Relaxed structures from a DFT study of these cases:
- an O vacancy with added S near the interface of amorphous SiO2 on amorphous InGaZnO4 (model 2)
- an O vacancy near the interface of amorphous SiO2 on amorphous InGaZnO4 (model 2)

They can include metastable forms and reference structures, such as a clean host or a free molecule. Learned potentials proposed many of the starting structures, and made any amorphous part.

A periodic cell (Ga20In20O149SSi35Zn20, charge +1, net moment 1 μB), relaxed in r2SCAN:
245
Lattice="11 0 0 0 11 0 0 0 26.7144" pbc="T T T"
In 0.005 9.032 0.043
In 8.447 5.828 0.113
Zn 9.048 1.169 0.247
O 7.02 1.483 0.175
O 3.534 9.042 0.153
Zn 10.766 3.519 0.59
O 7.267 3.986 0.556
O 6.734 6.93 0.746
O 6.799 9.502 0.899
Zn 5.912 0.199 0.964
O 9.756 10.541 0.991
Ga 2.558 10.504 1.099
Zn 2.676 7.554 1.232
O 9.732 7.789 1.258
Zn 2.39 2.519 1.719
O 3.974 6.23 1.676
O 4.244 0.054 1.778
O 9.594 2.431 1.826
O 1.446 9.163 1.812
O 1.067 4.064 1.99
O 9.12 5.33 2.118
O 1.639 0.828 2.162
In 8.494 9.225 2.241
Zn 10.725 6.578 2.347
Zn 10.588 0.698 2.445
In 7.915 3.453 2.582
In 5.742 6.649 2.579
O 3.53 3.293 3.001
O 1.499 6.823 2.954
In 2.844 5.22 3.146
O 6.631 2 3.333
O 7.495 7.644 3.444
Ga 4.585 10.259 3.439
O 8.952 10.8 3.537
O 6.782 5.071 3.647
Ga 1.645 8.587 3.633
In 0.033 3.563 3.712
O 3.555 8.749 3.688
Ga 8.519 5.993 3.849
O 6.383 10.19 3.757
Zn 4.857 2.377 4.003
Zn 1.927 0.811 4.254
O 0.171 1.62 4.259
Ga 7.388 0.674 4.4
O 9.175 4.084 4.432
O 4.465 6.238 4.395
O 10.081 6.777 4.441
O 3.873 0.617 4.473
O 0.927 9.998 4.625
O 1.552 4.597 5.04
Zn 10.088 0.079 5.145
Zn 6.931 8.69 5.098
Ga 5.764 5.154 5.331
Ga 3.75 7.705 5.416
O 1.825 7.776 5.545
O 8.643 1.357 5.636
O 4.619 3.619 5.6
O 5.048 9.005 5.944
Ga 2.79 3.555 6.045
In 0.324 6.263 6.039
O 6.719 6.771 6.104
O 8.336 9.577 6.132
O 6.171 0.972 6.202
O 2.336 1.765 6.258
In 9.057 3.244 6.438
O 7.077 4.259 6.425
In 4.323 0.05 6.475
Ga 1.106 9.467 6.465
O 10.97 10.954 6.926
O 4.07 6.628 6.977
O 9.611 5.298 7.132
Zn 7.83 0.364 7.248
Zn 6.12 2.714 7.215
O 2.709 9.888 7.248
Ga 7.804 5.845 7.301
Ga 0.856 1.483 7.389
Zn 5.605 7.761 7.458
O 10.867 3.021 7.558
O 10.922 8.373 7.564
Ga 9.089 8.863 7.614
O 2.843 4.008 7.828
O 1.233 6.121 8.028
O 7.982 2.214 8.109
Ga 3.058 5.811 8.223
O 8.327 7.392 8.39
O 4.429 0.663 8.561
Zn 0.011 4.628 8.714
Zn 3.291 2.413 8.81
O 8.303 10.111 8.811
O 5.428 3.114 8.991
O 7.108 5.378 9.024
O 5.37 8.757 9.009
O 1.65 1.254 9.057
Ga 0.663 7.697 9.226
In 3.529 9.781 9.157
O 2.486 7.921 9.699
Ga 8.489 2.569 9.802
O 4.11 5.794 9.767
Ga 5.624 4.705 9.881
Ga 8.656 6.09 9.864
O 10.548 6.364 9.932
O 9.926 1.465 10.148
Zn 9.684 10.583 10.099
O 9.162 4.224 10.325
In 6.937 8.987 10.29
In 5.269 1.445 10.381
Ga 0.69 1.895 10.451
O 0.01 9.149 10.496
O 3.618 2.686 10.783
O 0.953 3.72 10.768
O 3.321 10.622 11.039
Ga 3.68 7.135 11.098
O 7.268 2.089 11.152
O 8.007 7.239 11.165
O 5.915 10.673 11.297
Ga 2.648 3.957 11.604
O 8.481 9.906 11.591
O 5.977 4.817 11.7
O 5.341 7.909 11.777
In 1.485 10.034 11.762
Zn 10.281 4.081 11.903
O 0.805 1.03 12.064
O 3.045 5.706 12.213
In 9.568 8.331 12.327
S 10.838 6.239 12.377
O 2.803 8.335 12.393
In 7.379 0.418 12.604
Zn 6.941 3.444 12.638
In 6.727 6.479 12.727
In 4.397 9.743 12.678
Zn 1.625 7.156 13.31
O 2.558 3.446 13.376
O 0.33 9.045 13.445
O 6.124 2.002 13.594
O 8.132 4.678 13.594
O 10.303 3.255 13.683
O 8.179 7.618 13.842
O 2.347 10.661 13.838
In 1.074 1.97 13.881
O 8.845 0.572 13.957
O 5.626 10.594 14.113
In 3.511 5.065 14.235
O 5.305 6.271 14.367
Si 1.131 9.933 14.589
Si 9.175 3.975 14.655
Si 5.559 1.077 14.807
O 0.108 0.101 15.092
O 2.225 6.541 15.108
O 4.079 1.541 15.254
Si 9.472 10.926 15.255
Si 8.184 8.061 15.408
O 9.097 9.376 15.463
O 8.292 2.964 15.554
O 4.065 8.284 15.613
O 1.629 2.553 15.723
Si 5.325 7.268 15.685
O 9.925 4.927 15.762
O 6.614 8.203 15.79
O 1.509 8.98 15.825
O 6.508 1.149 16.121
Si 2.581 7.811 16.099
Si 3.138 2.469 16.172
O 3.907 4.014 16.154
O 8.772 7.062 16.498
O 9.081 0.682 16.614
Si 7.916 1.793 16.602
O 5.125 6.244 16.921
Si 9.447 5.736 17.101
Si 4.681 4.782 17.437
O 3.156 2.006 17.697
O 2.62 7.531 17.666
O 5.953 3.944 17.88
O 8.364 4.922 17.969
O 7.882 2.327 18.117
O 10.601 6.19 18.138
O 0.75 0.803 18.41
Si 7.408 3.788 18.589
O 3.652 4.88 18.649
Si 2.006 1.8 18.812
Si 2.601 7.944 19.237
O 9.871 9.793 19.25
O 1.378 3.213 19.269
O 3.019 9.48 19.489
Si 10.858 0.067 19.568
Si 10.867 6.571 19.708
O 1.136 7.563 19.771
O 2.889 1.112 19.983
O 3.654 7.059 20.063
O 7.37 3.863 20.189
Si 3.804 5.465 20.168
O 9.935 1.154 20.357
O 9.683 7.442 20.409
O 0.13 5.179 20.511
Si 2.566 10.634 20.548
Si 9.287 9.005 20.595
O 0.969 10.521 20.628
Si 1.252 4.012 20.674
O 5.263 5.239 20.739
O 2.658 4.742 21.034
O 7.696 9.067 20.955
Si 6.484 4.451 21.415
Si 9.396 0.603 21.796
O 0.978 2.887 21.8
O 9.824 9.99 21.827
O 7.773 0.557 21.885
O 3.194 10.535 22.002
Si 7.238 10.032 22.213
O 5.852 3.242 22.272
O 7.322 5.479 22.299
O 5.647 9.896 22.311
O 10.043 1.518 22.954
Si 4.409 10.623 23.041
Si 0.463 2.272 23.195
O 9.623 5.002 23.411
O 8.814 7.42 23.366
O 4.902 1.101 23.451
Si 8.265 5.896 23.544
Si 5.318 2.639 23.65
O 7.845 9.753 23.7
O 1.395 1.226 24.035
O 3.96 3.373 24.209
O 0.469 3.482 24.25
O 0.953 6.009 24.28
Si 8.875 8.69 24.373
O 3.884 9.905 24.378
Si 10.784 4.905 24.504
O 6.479 2.859 24.773
O 3.229 7.338 24.815
O 10.318 9.19 24.823
O 7.583 5.663 24.96
Si 2.062 6.373 25.401
O 5.591 8.324 25.448
Si 4.008 8.653 25.376
Si 1.225 1.264 25.661
Si 3.477 3.53 25.74
O 8.171 8.222 25.788
O 2.749 4.957 25.939
O 10.253 4.926 26.059
O 10.808 1.829 26.212
O 2.405 2.353 26.269
O 1.546 10.801 26.264
Si 6.394 2.944 26.394
Si 6.747 8.27 26.541
O 1.306 7.153 26.6
O 4.781 3.197 26.694

A periodic cell (Ga20In20O149SSi35Zn20, charge +2), relaxed in r2SCAN:
245
Lattice="11 0 0 0 11 0 0 0 26.7144" pbc="T T T"
O 4.794 3.152 0.018
In 8.442 5.765 0.046
In 0.041 9.026 0.025
O 3.576 9.045 0.135
Zn 9.072 1.162 0.233
O 7.046 1.448 0.214
Zn 10.801 3.502 0.582
O 7.282 3.956 0.559
O 6.746 6.881 0.72
Zn 5.933 0.122 0.923
O 6.866 9.458 0.883
O 9.799 10.544 0.976
Ga 2.591 10.509 1.079
Zn 2.726 7.569 1.23
O 9.794 7.813 1.276
Zn 2.414 2.546 1.72
O 4.008 6.241 1.713
O 4.276 0.041 1.768
O 9.631 2.432 1.821
O 1.498 9.167 1.806
O 1.088 4.093 1.99
O 1.673 0.841 2.145
O 9.136 5.346 2.088
In 8.556 9.227 2.236
Zn 10.787 6.54 2.272
Zn 10.63 0.713 2.417
In 7.962 3.467 2.578
In 5.787 6.658 2.581
O 1.52 6.832 2.972
O 3.489 3.29 3.094
In 2.874 5.248 3.176
O 6.667 2.044 3.363
O 7.519 7.659 3.442
Ga 4.614 10.262 3.434
O 8.995 10.821 3.518
Ga 1.672 8.597 3.619
In 0.09 3.584 3.73
O 6.825 5.095 3.672
O 3.581 8.757 3.715
Ga 8.567 6.025 3.82
O 6.413 10.201 3.758
Zn 4.893 2.4 4.02
Zn 1.983 0.835 4.208
O 0.226 1.638 4.267
Ga 7.435 0.682 4.362
O 9.22 4.108 4.418
O 4.503 6.26 4.445
O 3.916 0.629 4.461
O 10.101 6.799 4.465
O 0.972 10.016 4.612
Zn 10.137 0.104 5.122
O 1.569 4.652 5.075
Zn 6.939 8.695 5.096
Ga 5.817 5.185 5.348
Ga 3.771 7.726 5.442
O 8.672 1.364 5.62
O 4.674 3.648 5.639
O 1.847 7.789 5.577
Ga 2.833 3.606 6.036
O 5.069 9.03 5.969
In 0.321 6.319 6.078
O 8.376 9.56 6.085
O 6.196 1.002 6.223
O 2.424 1.801 6.245
O 6.736 6.819 6.193
In 9.068 3.276 6.392
Ga 1.16 9.497 6.442
In 4.345 0.088 6.47
O 7.111 4.309 6.467
O 0.016 10.971 6.922
O 4.031 6.695 7.062
Zn 7.861 0.417 7.211
Zn 6.135 2.741 7.222
O 9.627 5.343 7.198
Ga 0.922 1.509 7.325
O 2.737 9.931 7.274
O 10.905 3.033 7.44
Ga 7.818 5.873 7.367
Zn 5.584 7.807 7.502
O 10.969 8.369 7.523
Ga 9.16 8.889 7.551
O 2.813 4.082 7.818
O 8.02 2.305 8.082
O 1.15 6.171 8.238
Ga 3.012 5.868 8.291
O 8.425 7.467 8.505
O 4.476 0.698 8.572
Zn 0.037 4.559 8.647
O 8.442 10.208 8.71
Zn 3.372 2.496 8.781
O 1.71 1.384 9.007
O 5.471 3.106 9.03
O 7.039 5.51 9.094
O 5.444 8.809 9.068
Ga 0.794 7.894 9.226
In 3.576 9.849 9.178
O 2.651 7.928 9.643
Ga 8.533 2.713 9.753
Ga 5.593 4.699 9.915
O 3.996 5.676 9.886
Zn 9.948 10.703 9.874
Ga 8.578 6.218 9.962
O 9.975 1.625 10.076
In 7.16 9.096 10.134
O 9.285 4.425 10.209
O 0.46 9.528 10.171
Ga 0.739 2.075 10.356
O 10.575 6.802 10.366
In 5.208 1.415 10.463
O 0.97 3.921 10.662
O 3.619 2.782 10.786
O 7.362 2.198 11.128
Ga 3.664 7.198 11.105
O 3.505 10.803 11.069
O 7.935 7.359 11.29
O 6.127 10.662 11.3
O 8.765 10.026 11.376
Ga 2.697 4.167 11.493
O 5.939 4.814 11.745
O 5.278 7.85 11.83
In 1.579 10.287 11.811
Zn 10.365 4.245 11.895
O 0.82 1.224 11.959
S 10.695 6.563 12.014
O 2.897 5.913 12.244
In 7.664 0.524 12.432
O 2.765 8.576 12.361
In 4.58 9.713 12.574
Zn 6.849 3.424 12.688
In 6.625 6.472 12.792
In 9.283 8.603 12.766
Zn 1.538 7.365 13.183
O 2.5 3.631 13.258
O 6.177 1.782 13.433
O 0.257 9.122 13.467
O 10.28 3.267 13.572
O 8.028 4.543 13.734
In 1.166 2.093 13.807
O 1.943 0.026 13.966
O 8.108 7.4 14.039
O 8.47 10.421 13.993
In 3.338 5.192 14.282
O 5.231 10.548 14.275
O 5.194 6.298 14.441
Si 5.362 1.087 14.688
Si 9.159 3.822 14.672
Si 0.874 10.075 14.684
O 3.941 1.824 14.96
O 2.013 6.69 15
O 10.682 10.992 15.283
O 8.487 2.57 15.479
Si 9.172 10.417 15.463
Si 8.049 7.738 15.645
O 3.937 8.317 15.623
O 1.563 2.816 15.652
O 9.896 4.767 15.789
Si 5.191 7.315 15.756
O 1.44 9.131 15.843
O 6.517 8.204 15.881
O 9.196 8.851 15.88
O 6.2 1.358 16.041
Si 3.07 2.595 16.089
Si 2.429 7.892 16.064
O 3.861 4.111 16.187
O 8.454 0.215 16.621
Si 7.697 1.63 16.56
O 8.303 6.538 16.657
O 4.946 6.345 17.018
Si 9.431 5.498 17.182
Si 4.767 4.8 17.427
O 3.093 1.903 17.52
O 6.211 4.132 17.541
O 2.424 7.496 17.602
O 7.692 2.14 18.078
O 10.558 6.257 18.059
O 8.723 4.498 18.209
O 0.715 0.771 18.368
Si 7.404 3.651 18.552
Si 2.011 1.739 18.717
O 3.957 4.615 18.782
O 1.431 3.166 19.199
Si 2.552 7.874 19.181
O 9.892 9.755 19.242
O 2.991 9.399 19.451
Si 10.861 0.041 19.561
Si 10.835 6.527 19.666
O 2.938 1.039 19.841
O 1.131 7.475 19.809
O 3.675 6.966 19.866
O 7.055 3.767 20.095
Si 3.835 5.409 20.208
O 9.925 1.119 20.349
O 0.066 5.087 20.392
O 9.666 7.4 20.384
Si 2.593 10.597 20.484
Si 1.227 3.964 20.6
Si 9.297 8.97 20.586
O 0.994 10.532 20.61
O 2.587 4.759 20.979
O 7.71 9.043 20.953
O 5.175 5.319 21.051
Si 6.424 4.399 21.448
O 0.982 2.844 21.743
Si 9.418 0.564 21.801
O 9.852 9.951 21.815
O 7.799 0.519 21.918
O 3.243 10.547 21.929
O 7.46 5.338 22.21
Si 7.26 9.992 22.225
O 5.863 3.164 22.31
O 5.67 9.86 22.319
O 10.082 1.484 22.946
Si 4.414 10.58 23.019
Si 0.504 2.243 23.164
O 8.834 7.358 23.326
O 9.713 4.968 23.381
O 4.896 1.04 23.505
Si 8.327 5.816 23.485
Si 5.324 2.574 23.686
O 7.873 9.686 23.705
O 1.43 1.197 24.018
O 3.979 3.335 24.237
O 0.545 3.455 24.222
O 1.015 5.982 24.301
O 3.845 9.819 24.314
Si 8.908 8.612 24.351
Si 10.851 4.872 24.492
O 6.486 2.791 24.807
O 10.348 9.117 24.806
O 7.612 5.564 24.884
O 3.299 7.268 24.863
Si 2.107 6.332 25.437
O 5.638 8.349 25.434
Si 4.043 8.623 25.362
Si 1.243 1.245 25.643
Si 3.498 3.492 25.765
O 8.213 8.112 25.769
O 2.772 4.914 25.991
O 10.285 4.893 26.039
O 10.827 1.819 26.192
O 2.421 2.317 26.283
O 1.557 10.781 26.253
Si 6.406 2.895 26.421
Si 6.791 8.228 26.525
O 1.345 7.125 26.627

A periodic cell (Ga20In20O149SSi35Zn20), relaxed in r2SCAN:
245
Lattice="11 0 0 0 11 0 0 0 26.7144" pbc="T T T"
In 0 9.052 0.044
In 8.428 5.828 0.098
Zn 9.038 1.183 0.245
O 7.006 1.485 0.162
O 3.528 9.062 0.153
O 7.258 3.988 0.539
Zn 10.749 3.535 0.596
O 6.721 6.938 0.731
O 6.805 9.515 0.891
Zn 5.913 0.209 0.987
O 9.755 10.56 0.986
Ga 2.551 10.526 1.108
Zn 2.668 7.572 1.236
O 9.73 7.814 1.254
Zn 2.376 2.536 1.726
O 3.971 6.25 1.66
O 4.238 0.074 1.783
O 9.57 2.438 1.803
O 1.44 9.184 1.811
O 1.051 4.075 1.991
O 9.106 5.345 2.092
O 1.632 0.847 2.167
In 8.498 9.248 2.246
Zn 10.721 6.595 2.337
Zn 10.576 0.724 2.455
In 7.908 3.466 2.579
In 5.734 6.671 2.572
O 3.566 3.33 2.938
O 1.504 6.843 2.936
In 2.851 5.24 3.147
O 6.623 2.016 3.336
O 7.49 7.665 3.423
Ga 4.582 10.288 3.45
O 8.947 10.833 3.532
O 6.773 5.088 3.629
Ga 1.65 8.607 3.635
In 0.043 3.594 3.736
O 3.56 8.774 3.674
O 6.383 10.219 3.744
Ga 8.507 6.008 3.831
Zn 4.843 2.406 3.999
Zn 1.915 0.836 4.285
O 0.157 1.641 4.252
Ga 7.38 0.7 4.421
O 9.162 4.098 4.406
O 4.464 6.268 4.377
O 10.084 6.794 4.385
O 3.869 0.644 4.485
O 0.916 10.021 4.623
O 1.562 4.621 5.022
Zn 6.939 8.714 5.084
Zn 10.075 0.085 5.16
Ga 5.752 5.172 5.324
Ga 3.762 7.731 5.415
O 1.841 7.806 5.512
O 8.646 1.382 5.646
O 4.592 3.652 5.567
O 5.061 9.034 5.934
In 0.316 6.321 6.003
Ga 2.784 3.594 6.076
O 6.731 6.781 6.059
O 8.361 9.598 6.089
O 6.186 0.991 6.212
O 2.322 1.801 6.256
In 9.052 3.275 6.436
O 7.058 4.267 6.411
In 4.33 0.075 6.492
Ga 1.097 9.494 6.468
O 10.984 10.991 6.935
O 9.593 5.338 7.041
O 4.109 6.643 6.958
Zn 6.158 2.723 7.25
O 2.711 9.894 7.237
Zn 7.859 0.404 7.279
Ga 7.797 5.864 7.289
Ga 0.859 1.523 7.416
Zn 5.649 7.777 7.441
O 10.88 3.076 7.529
O 10.898 8.363 7.496
Ga 9.065 8.863 7.592
O 2.88 4.047 7.849
O 1.27 6.144 7.922
O 8.022 2.259 8.138
Ga 3.084 5.875 8.235
O 8.251 7.422 8.37
O 4.427 0.645 8.569
Zn 0.022 4.698 8.627
Zn 3.317 2.445 8.843
O 8.311 10.131 8.779
O 5.439 3.085 9.007
O 7.148 5.329 9.004
O 5.396 8.751 8.999
O 1.653 1.336 9.078
In 3.542 9.731 9.142
Ga 0.637 7.645 9.184
O 2.513 7.822 9.606
O 4.173 5.786 9.754
O 10.53 6.288 9.801
Ga 8.522 2.572 9.861
Ga 5.665 4.677 9.894
Ga 8.683 6.047 9.86
O 9.954 1.438 10.123
Zn 9.699 10.552 10.082
In 6.949 8.939 10.312
In 5.287 1.395 10.399
O 0.041 9.104 10.415
Ga 0.679 1.944 10.491
O 9.119 4.219 10.456
O 3.662 2.66 10.812
O 0.992 3.756 10.822
O 3.326 10.571 11.01
Ga 3.71 7.107 11.075
O 7.28 2.03 11.167
O 8.025 7.184 11.16
O 5.918 10.622 11.32
Ga 2.686 3.914 11.642
O 8.521 9.843 11.553
O 5.991 4.779 11.716
In 1.472 10.038 11.721
O 5.344 7.879 11.776
Zn 10.423 4.422 11.882
O 0.871 1.058 12.08
O 3.072 5.678 12.209
In 9.623 8.237 12.299
O 2.767 8.28 12.328
In 7.41 0.336 12.616
Zn 6.974 3.399 12.652
In 6.755 6.448 12.746
In 4.359 9.706 12.705
S 10.665 6.228 13.166
Zn 1.684 6.997 13.21
O 0.272 9.234 13.329
O 2.595 3.426 13.416
O 6.156 1.937 13.605
O 10.238 3.242 13.645
O 8.05 4.693 13.676
O 8.039 7.787 13.805
O 2.448 10.568 13.813
In 0.983 2.045 13.89
O 8.889 0.49 13.957
O 5.644 10.531 14.121
In 3.593 5.033 14.242
O 5.346 6.28 14.394
Si 1.163 9.922 14.521
Si 9.146 3.947 14.655
Si 5.586 1.011 14.815
O 0.179 0.097 15.117
O 2.34 6.472 15.118
O 4.109 1.487 15.27
Si 9.537 10.887 15.267
Si 8.183 8.071 15.395
O 8.231 2.904 15.499
O 9.148 9.347 15.542
O 4.097 8.293 15.637
O 1.641 2.513 15.73
Si 5.351 7.267 15.723
O 1.488 8.885 15.709
O 9.925 4.746 15.866
O 6.644 8.183 15.916
O 6.532 1.062 16.14
Si 2.602 7.779 16.056
Si 3.155 2.423 16.158
O 3.932 3.964 16.152
O 8.816 6.965 16.352
O 9.134 0.686 16.605
Si 7.931 1.756 16.583
O 5.118 6.214 16.936
Si 9.429 5.686 17.09
Si 4.673 4.748 17.434
O 2.596 7.554 17.64
O 3.161 1.98 17.696
O 5.926 3.896 17.906
O 8.298 4.963 17.99
O 7.908 2.33 18.09
O 10.556 6.182 18.145
O 0.745 0.796 18.409
Si 7.397 3.771 18.58
O 3.632 4.859 18.638
Si 2.005 1.792 18.801
Si 2.585 7.942 19.208
O 1.375 3.206 19.261
O 9.859 9.791 19.256
O 3.004 9.476 19.485
Si 10.85 0.064 19.563
Si 10.852 6.567 19.701
O 1.122 7.559 19.754
O 2.874 1.108 19.987
O 3.638 7.054 20.035
Si 3.797 5.461 20.145
O 7.362 3.828 20.187
O 9.928 1.153 20.355
O 9.681 7.442 20.425
O 0.13 5.177 20.508
Si 2.553 10.628 20.542
Si 9.281 9.004 20.601
O 0.955 10.515 20.629
Si 1.252 4.011 20.662
O 5.263 5.245 20.714
O 2.66 4.739 21.027
O 7.689 9.07 20.961
Si 6.478 4.449 21.394
Si 9.391 0.607 21.794
O 0.977 2.886 21.79
O 9.815 9.993 21.834
O 7.768 0.563 21.886
O 3.183 10.523 21.996
Si 7.233 10.038 22.216
O 5.83 3.258 22.265
O 7.324 5.478 22.276
O 5.641 9.906 22.314
O 10.038 1.527 22.949
Si 4.396 10.63 23.034
Si 0.46 2.28 23.188
O 4.878 1.115 23.432
O 9.624 5.016 23.398
O 8.802 7.428 23.354
Si 8.259 5.9 23.524
Si 5.299 2.65 23.64
O 7.838 9.76 23.703
O 1.388 1.234 24.031
O 3.945 3.386 24.202
O 0.469 3.497 24.234
O 0.951 6.023 24.276
Si 8.87 8.692 24.368
O 3.875 9.92 24.377
Si 10.782 4.917 24.495
O 6.464 2.858 24.761
O 3.227 7.354 24.816
O 10.314 9.191 24.819
O 7.573 5.662 24.937
Si 2.058 6.389 25.4
O 5.587 8.347 25.445
Si 4.002 8.671 25.379
Si 1.216 1.279 25.659
Si 3.466 3.543 25.736
O 8.165 8.217 25.779
O 2.743 4.972 25.933
O 10.245 4.935 26.046
O 10.797 1.847 26.198
O 2.393 2.368 26.262
O 1.54 10.818 26.265
Si 6.383 2.945 26.383
Si 6.745 8.283 26.538
O 1.301 7.171 26.595
O 4.773 3.205 26.681

A periodic cell (Ga20In20O149SSi35Zn20, charge +1, net moment 1 μB), relaxed in r2SCAN:
245
Lattice="11 0 0 0 11 0 0 0 26.7144" pbc="T T T"
O 4.792 3.15 0.004
In 0.038 9.02 0.031
In 8.447 5.771 0.062
O 3.569 9.04 0.131
Zn 9.068 1.153 0.23
O 7.039 1.444 0.193
Zn 10.789 3.497 0.593
O 7.276 3.956 0.55
O 6.742 6.886 0.718
O 6.865 9.465 0.88
Zn 5.939 0.136 0.953
O 9.796 10.536 0.972
Ga 2.586 10.507 1.081
Zn 2.716 7.563 1.234
O 9.781 7.8 1.27
Zn 2.4 2.543 1.733
O 4.008 6.239 1.702
O 4.272 0.035 1.768
O 9.603 2.415 1.791
O 1.489 9.166 1.801
O 1.074 4.078 1.996
O 1.669 0.835 2.14
O 9.125 5.335 2.086
In 8.549 9.224 2.243
Zn 10.764 6.551 2.317
Zn 10.618 0.718 2.422
In 7.954 3.454 2.576
In 5.78 6.658 2.583
O 1.527 6.834 2.951
O 3.516 3.301 3.054
In 2.878 5.249 3.178
O 6.656 2.024 3.342
O 7.518 7.65 3.441
Ga 4.61 10.258 3.438
O 8.985 10.822 3.513
Ga 1.671 8.595 3.622
O 6.811 5.086 3.667
O 3.579 8.751 3.702
O 6.411 10.193 3.744
In 0.098 3.601 3.762
Ga 8.552 6.006 3.825
Zn 4.886 2.397 4.016
Zn 1.972 0.835 4.223
O 0.208 1.637 4.24
Ga 7.419 0.678 4.375
O 9.202 4.097 4.407
O 4.498 6.26 4.44
O 10.111 6.772 4.434
O 3.913 0.626 4.459
O 0.965 10.017 4.606
Zn 10.126 0.098 5.123
O 1.579 4.658 5.062
Zn 6.937 8.688 5.1
Ga 5.807 5.182 5.351
Ga 3.767 7.724 5.444
O 8.672 1.368 5.614
O 4.665 3.643 5.625
O 1.845 7.79 5.559
Ga 2.828 3.607 6.041
O 5.068 9.026 5.958
In 0.311 6.33 6.093
O 8.387 9.556 6.066
O 6.203 0.997 6.198
O 2.397 1.806 6.213
O 6.727 6.816 6.186
In 9.059 3.281 6.395
Ga 1.155 9.502 6.442
In 4.351 0.082 6.471
O 7.098 4.308 6.468
O 0.014 10.977 6.916
O 4.025 6.69 7.058
Zn 7.867 0.425 7.215
Zn 6.13 2.735 7.226
O 9.612 5.348 7.177
Ga 0.915 1.518 7.325
O 2.738 9.925 7.261
O 10.908 3.05 7.417
Ga 7.805 5.876 7.374
Zn 5.576 7.805 7.507
O 10.967 8.362 7.505
Ga 9.158 8.889 7.546
O 2.818 4.085 7.816
O 8.014 2.306 8.078
O 1.138 6.164 8.235
Ga 3.004 5.873 8.301
O 8.42 7.468 8.497
O 4.478 0.699 8.558
Zn 0.01 4.561 8.662
O 8.447 10.214 8.7
Zn 3.382 2.506 8.789
O 1.719 1.392 8.995
O 5.463 3.11 9.025
O 7.039 5.513 9.104
O 5.441 8.821 9.063
Ga 0.791 7.888 9.233
In 3.566 9.852 9.177
O 2.655 7.913 9.631
Ga 8.541 2.713 9.75
Ga 5.595 4.696 9.923
O 3.993 5.668 9.892
Zn 9.961 10.703 9.864
O 9.991 1.627 10.041
Ga 8.587 6.228 9.965
In 7.162 9.104 10.135
O 0.486 9.541 10.148
O 9.306 4.426 10.183
Ga 0.752 2.076 10.353
O 10.569 6.813 10.38
In 5.21 1.41 10.469
O 0.976 3.921 10.664
O 3.613 2.779 10.792
O 7.373 2.212 11.128
Ga 3.666 7.203 11.103
O 3.515 10.811 11.069
O 7.937 7.363 11.297
O 6.148 10.661 11.315
O 8.794 10.034 11.373
Ga 2.702 4.176 11.49
O 5.926 4.812 11.758
O 5.278 7.845 11.834
In 1.585 10.292 11.81
Zn 10.37 4.242 11.889
O 0.815 1.225 11.959
S 10.702 6.553 12.041
O 2.9 5.921 12.249
In 7.701 0.535 12.428
O 2.769 8.586 12.363
In 4.597 9.718 12.569
Zn 6.848 3.42 12.687
In 6.628 6.475 12.793
In 9.287 8.598 12.761
Zn 1.538 7.373 13.181
O 2.501 3.64 13.262
O 6.196 1.775 13.449
O 0.264 9.118 13.49
O 10.278 3.266 13.579
In 1.168 2.103 13.803
O 8.019 4.535 13.758
O 1.936 0.043 13.98
O 8.467 10.398 14.009
O 8.119 7.392 14.055
In 3.354 5.205 14.268
O 5.206 10.547 14.296
O 5.205 6.308 14.46
Si 5.368 1.084 14.693
Si 9.157 3.815 14.678
Si 0.877 10.08 14.695
O 3.953 1.84 14.963
O 2.024 6.701 15.005
O 10.679 10.984 15.305
O 8.496 2.567 15.503
Si 9.172 10.402 15.474
O 1.565 2.813 15.661
Si 8.057 7.731 15.655
O 3.949 8.324 15.655
O 9.901 4.76 15.798
Si 5.202 7.32 15.772
O 6.529 8.207 15.904
O 9.202 8.84 15.914
O 1.457 9.147 15.861
O 6.199 1.352 16.055
Si 3.075 2.604 16.085
Si 2.436 7.898 16.067
O 3.862 4.121 16.197
O 8.453 0.205 16.634
Si 7.698 1.619 16.567
O 8.301 6.53 16.673
O 4.961 6.349 17.039
Si 9.432 5.49 17.186
Si 4.771 4.802 17.429
O 3.103 1.911 17.521
O 6.213 4.127 17.55
O 2.419 7.487 17.607
O 7.691 2.131 18.089
O 10.559 6.249 18.067
O 8.729 4.489 18.219
O 0.721 0.774 18.366
Si 7.407 3.643 18.555
Si 2.019 1.743 18.71
O 3.962 4.617 18.788
O 1.436 3.168 19.199
Si 2.549 7.872 19.178
O 9.898 9.754 19.24
O 2.987 9.4 19.446
Si 10.865 0.043 19.555
Si 10.837 6.525 19.668
O 2.941 1.04 19.839
O 1.13 7.478 19.816
O 3.671 6.97 19.876
O 7.06 3.768 20.101
Si 3.839 5.412 20.209
O 9.927 1.12 20.342
O 0.073 5.088 20.4
O 9.667 7.4 20.387
Si 2.594 10.598 20.478
Si 1.234 3.963 20.602
Si 9.301 8.971 20.583
O 0.996 10.537 20.609
O 7.713 9.046 20.948
O 2.595 4.757 20.983
O 5.181 5.33 21.051
Si 6.424 4.4 21.449
O 0.987 2.838 21.739
Si 9.42 0.567 21.795
O 9.854 9.954 21.811
O 7.8 0.521 21.909
O 3.248 10.54 21.922
O 7.457 5.332 22.222
Si 7.264 9.994 22.221
O 5.848 3.164 22.301
O 5.674 9.861 22.316
O 10.082 1.488 22.939
Si 4.415 10.578 23.017
Si 0.506 2.242 23.162
O 8.826 7.362 23.323
O 9.715 4.973 23.381
O 4.895 1.04 23.496
Si 8.328 5.818 23.493
Si 5.316 2.577 23.682
O 7.88 9.693 23.699
O 1.429 1.193 24.013
O 3.969 3.333 24.23
O 0.547 3.457 24.213
O 1.017 5.981 24.292
O 3.845 9.817 24.309
Si 8.907 8.614 24.352
Si 10.852 4.872 24.494
O 6.483 2.8 24.794
O 10.35 9.11 24.804
O 7.62 5.571 24.895
O 3.303 7.267 24.85
Si 2.109 6.335 25.429
O 5.637 8.352 25.43
Si 4.041 8.622 25.362
Si 1.24 1.242 25.641
Si 3.492 3.49 25.761
O 8.207 8.123 25.765
O 2.772 4.916 25.981
O 10.287 4.889 26.037
O 10.823 1.817 26.177
O 1.559 10.779 26.247
O 2.416 2.318 26.273
Si 6.404 2.896 26.412
Si 6.788 8.234 26.526
O 1.346 7.132 26.611
